Relaxed structures: R-3m KPrO2(0001) on Fm-3m Rb2PbCl6(111)

4 cells of KPrO2(0001) on 1 of Rb2PbCl6(111), with [2-1-10] along [10-1]; the film is strained by −1.7% and −1.7% in the plane and +1.2% along its normal. The learned potential PET-MAD placed the film on the substrate, for up to three pairs of terminations. DFT then relaxed up to 6 Å on each side of the interface, with the rest of the substrate held and the rest of the film rigid, and the same atoms of each slab alone.

The interface (24 Cl, 12 K, 24 O, 4 Pb, 12 Pr and 8 Rb atoms), relaxed in r2SCAN+rVV10:
84
Lattice="7.1708 0 0 -3.5854 6.2101 0 0 0 56" pbc="T T F"
Cl 1.812 1.059 7.163
Cl 5.348 1.053 7.174
Cl 3.582 4.119 7.16
Rb 0.001 4.142 7.433
Pb 0.003 0.004 8.578
Cl -0.001 2.054 10.1
Rb 3.586 2.073 10.143
Cl -1.809 5.188 10.097
Cl 1.814 5.186 10.097
Rb 0 0 13.05
Cl 3.585 0.002 13.051
Cl 1.794 3.104 13.051
Cl 5.377 3.104 13.051
Pb 3.585 2.07 14.513
Cl 1.794 1.036 15.976
Cl 5.377 1.036 15.976
Rb 0 4.14 15.977
Cl 3.585 4.138 15.976
Cl 0 2.071 18.906
Rb 3.585 2.07 18.905
Cl -1.791 5.174 18.906
Cl 1.791 5.174 18.906
Pb 0 4.14 20.368
Rb 0 0 21.832
Cl -1.791 3.106 21.831
Cl 1.791 3.106 21.831
Cl 0 6.208 21.831
Cl 5.398 1.088 24.717
Rb 0.017 4.128 24.676
Cl 1.907 0.958 24.916
Cl 3.581 4.077 24.887
Pb 7.118 0.021 26.32
Rb 3.512 2.147 27.476
Cl -0.159 2.287 27.746
Cl 1.427 5.35 27.74
Cl -2.141 5.241 28.282
K 6.343 0.508 30.294
K 0.35 3.972 30.296
O 0.684 1.704 32.135
O 2.482 4.819 32.137
O 4.462 1.598 32.231
O -0.971 4.737 32.323
Pr 2.583 2.684 33.175
Pr -2.805 5.795 33.302
Pr -1.017 2.683 33.467
Pr 0.783 5.801 33.47
O 2.532 0.665 34.598
O 4.307 3.738 34.597
O 6.191 0.602 34.71
O 0.838 3.691 34.664
K 0.783 1.653 36.519
K 4.369 1.653 36.519
K -1.009 4.758 36.519
K 2.576 4.758 36.519
O -1.01 2.688 38.416
O 2.575 2.688 38.416
O -2.803 5.793 38.416
O 0.782 5.793 38.416
Pr 2.576 0.618 39.661
Pr 6.162 0.618 39.661
Pr 0.784 3.723 39.661
Pr 4.369 3.723 39.661
O 0.784 1.653 40.907
O 4.37 1.653 40.907
O -1.008 4.758 40.907
O 2.577 4.758 40.907
K -1.009 2.688 42.803
K 2.576 2.688 42.803
K -2.802 5.793 42.803
K 0.783 5.793 42.803
O 6.115 0.644 44.629
O 0.737 3.749 44.629
O 2.637 0.584 44.723
O 4.43 3.689 44.723
Pr 0.792 1.648 45.809
Pr 2.584 4.753 45.809
Pr 4.366 1.653 46.087
Pr -1.012 4.758 46.087
O 2.521 2.724 47.06
O -2.857 5.829 47.06
O -0.9 2.624 47.259
O 0.892 5.729 47.259
K 6.34 0.516 48.85
K 0.961 3.622 48.85

The strained slab of R-3m KPrO2(0001) alone (12 K, 24 O and 12 Pr atoms), relaxed in r2SCAN+rVV10:
48
Lattice="7.1708 0 0 -3.5854 6.2101 0 0 0 32" pbc="T T F"
K 5.989 0.723 6.869
K 0.611 3.828 6.869
O 0.659 1.73 8.395
O 2.452 4.835 8.395
O 4.432 1.622 8.586
O -0.946 4.727 8.586
Pr 2.578 2.692 9.583
Pr -2.8 5.798 9.583
Pr -1.026 2.703 9.852
Pr 0.767 5.808 9.852
O 2.502 0.667 10.912
O 4.294 3.772 10.912
O 6.206 0.598 11.015
O 0.827 3.703 11.015
K 0.777 1.663 12.861
K 4.363 1.663 12.861
K -1.015 4.768 12.861
K 2.57 4.768 12.861
O -1.016 2.697 14.758
O 2.569 2.697 14.758
O -2.809 5.802 14.758
O 0.776 5.802 14.758
Pr 2.57 0.627 16.003
Pr 6.156 0.627 16.003
Pr 0.777 3.732 16.003
Pr 4.363 3.732 16.003
O 0.778 1.663 17.249
O 4.364 1.663 17.249
O -1.015 4.768 17.249
O 2.571 4.768 17.249
K -1.015 2.698 19.145
K 2.57 2.698 19.145
K -2.808 5.803 19.145
K 0.777 5.803 19.145
O 6.109 0.653 20.971
O 0.731 3.758 20.971
O 2.631 0.593 21.065
O 4.423 3.698 21.065
Pr 0.786 1.657 22.151
Pr 2.578 4.762 22.151
Pr 4.36 1.662 22.43
Pr -1.018 4.767 22.43
O 2.515 2.733 23.403
O -2.863 5.838 23.403
O -0.906 2.634 23.601
O 0.886 5.739 23.601
K 6.333 0.526 25.192
K 0.955 3.631 25.192
